Relaxed structures from a DFT study of CH3C(CH2)NH2 adsorbed on Cu(111)

They can include metastable forms and reference structures, such as a clean host or a free molecule. Learned potentials proposed many of the starting structures, and made any amorphous part.

A slab (C3Cu64H7N), relaxed in rev-vdW-DF2 with the first 32 atoms held:
75
Lattice="10.2041 0 0 -5.102 8.837 0 0 0 22.5" pbc="T T F"
Cu 1.276 0.736 6
Cu 3.826 0.736 6
Cu 6.378 0.736 6
Cu 8.929 0.736 6
Cu 0 2.946 6
Cu 2.551 2.946 6
Cu 5.102 2.946 6
Cu 7.653 2.946 6
Cu -1.276 5.155 6
Cu 1.275 5.155 6
Cu 3.826 5.155 6
Cu 6.378 5.155 6
Cu -2.551 7.364 6
Cu 0 7.364 6
Cu 2.551 7.364 6
Cu 5.102 7.364 6
Cu 0 0 8.083
Cu 2.551 0 8.083
Cu 5.102 0 8.083
Cu 7.653 0 8.083
Cu -1.276 2.209 8.083
Cu 1.275 2.209 8.083
Cu 3.826 2.209 8.083
Cu 6.378 2.209 8.083
Cu -2.551 4.418 8.083
Cu 0 4.418 8.083
Cu 2.551 4.418 8.083
Cu 5.102 4.418 8.083
Cu -3.827 6.628 8.083
Cu -1.276 6.628 8.083
Cu 1.276 6.628 8.083
Cu 3.826 6.628 8.083
Cu -0.034 1.494 10.143
Cu 2.517 1.495 10.138
Cu -1.303 3.702 10.141
Cu 1.242 3.702 10.146
Cu 3.789 3.701 10.138
Cu 6.345 3.702 10.139
Cu -2.584 5.91 10.149
Cu -0.031 5.909 10.147
Cu 2.515 5.91 10.143
Cu 5.068 5.909 10.148
Cu -3.859 8.12 10.148
Cu -1.307 8.118 10.142
Cu 3.792 8.119 10.144
Cu 5.091 1.481 10.182
Cu 7.601 1.481 10.177
Cu 1.241 8.141 10.181
Cu 1.236 0.761 12.212
Cu 3.766 0.754 12.174
Cu 8.91 0.756 12.184
Cu -0.037 2.969 12.211
Cu 2.51 2.969 12.206
Cu 5.052 2.996 12.176
Cu 7.622 2.993 12.175
Cu -1.316 5.178 12.221
Cu 1.236 5.175 12.214
Cu 3.784 5.178 12.216
Cu 6.338 5.183 12.213
Cu -2.596 7.384 12.211
Cu -0.054 7.372 12.193
Cu 2.524 7.367 12.191
Cu 5.067 7.383 12.213
Cu 6.344 0.75 12.416
C 6.678 0.73 14.61
H 7.644 1.242 14.651
H 6.311 3.312 14.843
H 1.608 8.492 14.792
H 3.405 1.184 14.995
C 5.552 1.415 15.057
H -0.789 8.493 15.133
N 5.542 2.759 15.222
H 4.65 3.246 15.266
C 4.291 0.706 15.446
H 4.173 0.749 16.542

A slab (C3Cu64H7N), relaxed in rev-vdW-DF2 with the first 32 atoms held:
75
Lattice="10.2041 0 0 -5.102 8.837 0 0 0 22.5" pbc="T T F"
Cu 1.276 0.736 6
Cu 3.826 0.736 6
Cu 6.378 0.736 6
Cu 8.929 0.736 6
Cu 0 2.946 6
Cu 2.551 2.946 6
Cu 5.102 2.946 6
Cu 7.653 2.946 6
Cu -1.276 5.155 6
Cu 1.275 5.155 6
Cu 3.826 5.155 6
Cu 6.378 5.155 6
Cu -2.551 7.364 6
Cu 0 7.364 6
Cu 2.551 7.364 6
Cu 5.102 7.364 6
Cu 0 0 8.083
Cu 2.551 0 8.083
Cu 5.102 0 8.083
Cu 7.653 0 8.083
Cu -1.276 2.209 8.083
Cu 1.275 2.209 8.083
Cu 3.826 2.209 8.083
Cu 6.378 2.209 8.083
Cu -2.551 4.418 8.083
Cu 0 4.418 8.083
Cu 2.551 4.418 8.083
Cu 5.102 4.418 8.083
Cu -3.827 6.628 8.083
Cu -1.276 6.628 8.083
Cu 1.276 6.628 8.083
Cu 3.826 6.628 8.083
Cu -0.034 1.492 10.149
Cu 5.07 1.486 10.138
Cu 7.619 1.489 10.138
Cu -1.307 3.703 10.14
Cu 1.242 3.703 10.146
Cu 3.793 3.702 10.139
Cu -0.034 5.912 10.146
Cu 2.515 5.915 10.14
Cu -3.859 8.118 10.146
Cu -1.307 8.117 10.145
Cu 1.241 8.119 10.146
Cu 3.791 8.117 10.142
Cu 2.518 1.492 10.15
Cu 6.341 3.726 10.181
Cu -2.603 5.902 10.182
Cu 5.087 5.901 10.177
Cu 1.235 0.766 12.216
Cu 3.786 0.758 12.216
Cu 6.338 0.757 12.206
Cu 8.886 0.758 12.212
Cu 5.043 2.946 12.173
Cu -0.035 2.967 12.209
Cu 2.505 2.968 12.214
Cu 7.628 2.953 12.171
Cu -1.295 5.174 12.194
Cu 1.235 5.179 12.22
Cu 3.76 5.173 12.177
Cu -2.582 7.407 12.193
Cu -0.038 7.388 12.214
Cu 2.508 7.388 12.209
Cu 5.055 7.409 12.185
Cu 6.343 5.186 12.414
C 6.162 5.473 14.61
H 5.212 6.014 14.648
H 4.176 3.78 14.829
H -3.151 6.075 14.797
H 7.535 2.468 14.974
H -1.87 4.053 15.145
C 6.186 4.152 15.05
H 5.122 2.408 15.245
N 5.056 3.423 15.204
C 7.457 3.464 15.441
H 7.474 3.324 16.535

A slab (C3Cu64H7N), relaxed in rev-vdW-DF2 with the first 32 atoms held:
75
Lattice="10.2041 0 0 -5.102 8.837 0 0 0 22.5" pbc="T T F"
Cu 1.276 0.736 6
Cu 3.826 0.736 6
Cu 6.378 0.736 6
Cu 8.929 0.736 6
Cu 0 2.946 6
Cu 2.551 2.946 6
Cu 5.102 2.946 6
Cu 7.653 2.946 6
Cu -1.276 5.155 6
Cu 1.275 5.155 6
Cu 3.826 5.155 6
Cu 6.378 5.155 6
Cu -2.551 7.364 6
Cu 0 7.364 6
Cu 2.551 7.364 6
Cu 5.102 7.364 6
Cu 0 0 8.083
Cu 2.551 0 8.083
Cu 5.102 0 8.083
Cu 7.653 0 8.083
Cu -1.276 2.209 8.083
Cu 1.275 2.209 8.083
Cu 3.826 2.209 8.083
Cu 6.378 2.209 8.083
Cu -2.551 4.418 8.083
Cu 0 4.418 8.083
Cu 2.551 4.418 8.083
Cu 5.102 4.418 8.083
Cu -3.827 6.628 8.083
Cu -1.276 6.628 8.083
Cu 1.276 6.628 8.083
Cu 3.826 6.628 8.083
Cu -0.034 1.493 10.148
Cu 2.518 1.494 10.146
Cu 7.621 1.492 10.138
Cu -1.307 3.704 10.137
Cu 1.243 3.704 10.143
Cu -2.58 5.911 10.139
Cu -0.032 5.911 10.146
Cu 2.515 5.909 10.145
Cu 5.066 5.91 10.141
Cu -1.305 8.119 10.144
Cu 1.24 8.117 10.141
Cu 3.791 8.12 10.147
Cu 5.066 1.513 10.178
Cu 3.812 3.691 10.182
Cu 6.322 3.689 10.182
Cu -3.861 8.12 10.15
Cu 3.772 0.743 12.184
Cu 6.354 0.742 12.179
Cu 1.229 0.758 12.216
Cu 8.89 0.758 12.213
Cu -0.04 2.971 12.215
Cu 2.487 2.967 12.193
Cu 7.64 2.966 12.176
Cu -1.313 5.179 12.207
Cu 1.232 5.18 12.212
Cu 3.78 5.199 12.194
Cu 6.343 5.198 12.171
Cu -2.59 7.387 12.212
Cu -0.04 7.385 12.211
Cu 2.51 7.388 12.219
Cu 5.059 7.394 12.211
Cu 5.051 2.968 12.419
C 4.873 2.672 14.615
H 4.911 1.58 14.652
H 3.892 3.115 14.797
H 7.353 1.869 14.857
H 6.692 5.422 14.957
C 5.981 3.385 15.062
N 7.194 2.805 15.23
H 4.929 5.26 15.162
H 8.023 3.394 15.268
C 5.898 4.831 15.444
H 6.03 4.929 16.534

A slab (C3Cu64H7N), relaxed in rev-vdW-DF2 with the first 32 atoms held:
75
Lattice="10.2041 0 0 -5.102 8.837 0 0 0 22.5" pbc="T T F"
Cu 1.276 0.736 6
Cu 3.826 0.736 6
Cu 6.378 0.736 6
Cu 8.929 0.736 6
Cu 0 2.946 6
Cu 2.551 2.946 6
Cu 5.102 2.946 6
Cu 7.653 2.946 6
Cu -1.276 5.155 6
Cu 1.275 5.155 6
Cu 3.826 5.155 6
Cu 6.378 5.155 6
Cu -2.551 7.364 6
Cu 0 7.364 6
Cu 2.551 7.364 6
Cu 5.102 7.364 6
Cu 0 0 8.083
Cu 2.551 0 8.083
Cu 5.102 0 8.083
Cu 7.653 0 8.083
Cu -1.276 2.209 8.083
Cu 1.275 2.209 8.083
Cu 3.826 2.209 8.083
Cu 6.378 2.209 8.083
Cu -2.551 4.418 8.083
Cu 0 4.418 8.083
Cu 2.551 4.418 8.083
Cu 5.102 4.418 8.083
Cu -3.827 6.628 8.083
Cu -1.276 6.628 8.083
Cu 1.276 6.628 8.083
Cu 3.826 6.628 8.083
Cu -0.031 1.492 10.141
Cu 2.52 1.491 10.147
Cu 5.067 1.492 10.146
Cu 7.617 1.492 10.138
Cu -1.309 3.701 10.148
Cu 1.243 3.702 10.149
Cu 3.795 3.697 10.142
Cu 6.342 3.701 10.142
Cu -2.584 5.912 10.144
Cu -0.032 5.912 10.148
Cu 2.518 5.91 10.139
Cu -1.309 8.123 10.143
Cu 1.24 8.124 10.138
Cu 5.069 5.932 10.177
Cu -3.879 8.11 10.182
Cu 3.813 8.106 10.182
Cu 1.242 0.779 12.193
Cu 3.789 0.761 12.214
Cu 6.336 0.761 12.205
Cu 8.883 0.781 12.172
Cu -0.04 2.975 12.211
Cu 2.511 2.97 12.22
Cu 5.063 2.966 12.211
Cu 7.612 2.968 12.212
Cu -1.309 5.176 12.213
Cu 1.232 5.177 12.214
Cu 3.77 5.16 12.177
Cu 6.352 5.161 12.184
Cu -2.568 7.387 12.191
Cu -0.041 7.39 12.216
Cu 2.482 7.384 12.176
Cu 5.074 7.386 12.416
H 5.22 5.997 14.647
C 5.242 7.09 14.608
H 2.774 6.25 14.842
H -3.988 7.546 14.794
H 8.465 0.971 14.994
H 0.033 0.845 15.137
C 4.122 7.785 15.056
N 2.918 7.187 15.22
H 2.08 7.763 15.26
C 9.288 0.393 15.447
H 9.193 0.478 16.542

A slab (C3Cu64H7N), relaxed in rev-vdW-DF2 with the first 32 atoms held:
75
Lattice="10.2041 0 0 -5.102 8.837 0 0 0 22.5" pbc="T T F"
Cu 1.276 0.736 6
Cu 3.826 0.736 6
Cu 6.378 0.736 6
Cu 8.929 0.736 6
Cu 0 2.946 6
Cu 2.551 2.946 6
Cu 5.102 2.946 6
Cu 7.653 2.946 6
Cu -1.276 5.155 6
Cu 1.275 5.155 6
Cu 3.826 5.155 6
Cu 6.378 5.155 6
Cu -2.551 7.364 6
Cu 0 7.364 6
Cu 2.551 7.364 6
Cu 5.102 7.364 6
Cu 0 0 8.083
Cu 2.551 0 8.083
Cu 5.102 0 8.083
Cu 7.653 0 8.083
Cu -1.276 2.209 8.083
Cu 1.275 2.209 8.083
Cu 3.826 2.209 8.083
Cu 6.378 2.209 8.083
Cu -2.551 4.418 8.083
Cu 0 4.418 8.083
Cu 2.551 4.418 8.083
Cu 5.102 4.418 8.083
Cu -3.827 6.628 8.083
Cu -1.276 6.628 8.083
Cu 1.276 6.628 8.083
Cu 3.826 6.628 8.083
Cu -0.035 1.491 10.146
Cu 2.52 1.489 10.143
Cu 5.069 1.491 10.145
Cu 7.617 1.49 10.143
Cu -1.31 3.701 10.148
Cu 3.795 3.697 10.139
Cu 6.343 3.698 10.137
Cu -2.584 5.91 10.138
Cu -0.034 5.912 10.147
Cu 2.516 5.913 10.141
Cu -1.307 8.123 10.141
Cu 1.242 8.122 10.145
Cu 1.242 3.702 10.15
Cu 5.069 5.936 10.182
Cu -3.879 8.111 10.178
Cu 3.812 8.109 10.182
Cu 1.243 0.781 12.184
Cu 3.789 0.76 12.211
Cu 6.334 0.761 12.212
Cu 8.878 0.781 12.193
Cu -0.043 2.975 12.216
Cu 2.512 2.969 12.213
Cu 5.062 2.966 12.206
Cu 7.611 2.967 12.215
Cu -1.314 5.177 12.214
Cu 1.228 5.177 12.21
Cu 3.771 5.163 12.17
Cu 6.353 5.155 12.175
Cu -2.568 7.381 12.18
Cu -0.041 7.388 12.219
Cu 2.49 7.383 12.193
Cu 5.058 7.398 12.419
C 5.248 7.697 14.614
H -3.967 8.162 14.649
H 4.407 8.368 14.795
H -3.107 5.861 14.861
H 3.641 4.815 14.97
C 5.121 6.386 15.061
H 2.971 6.457 15.147
N 6.191 5.573 15.23
H 6.047 4.566 15.267
C 3.796 5.799 15.443
H 3.764 5.653 16.536
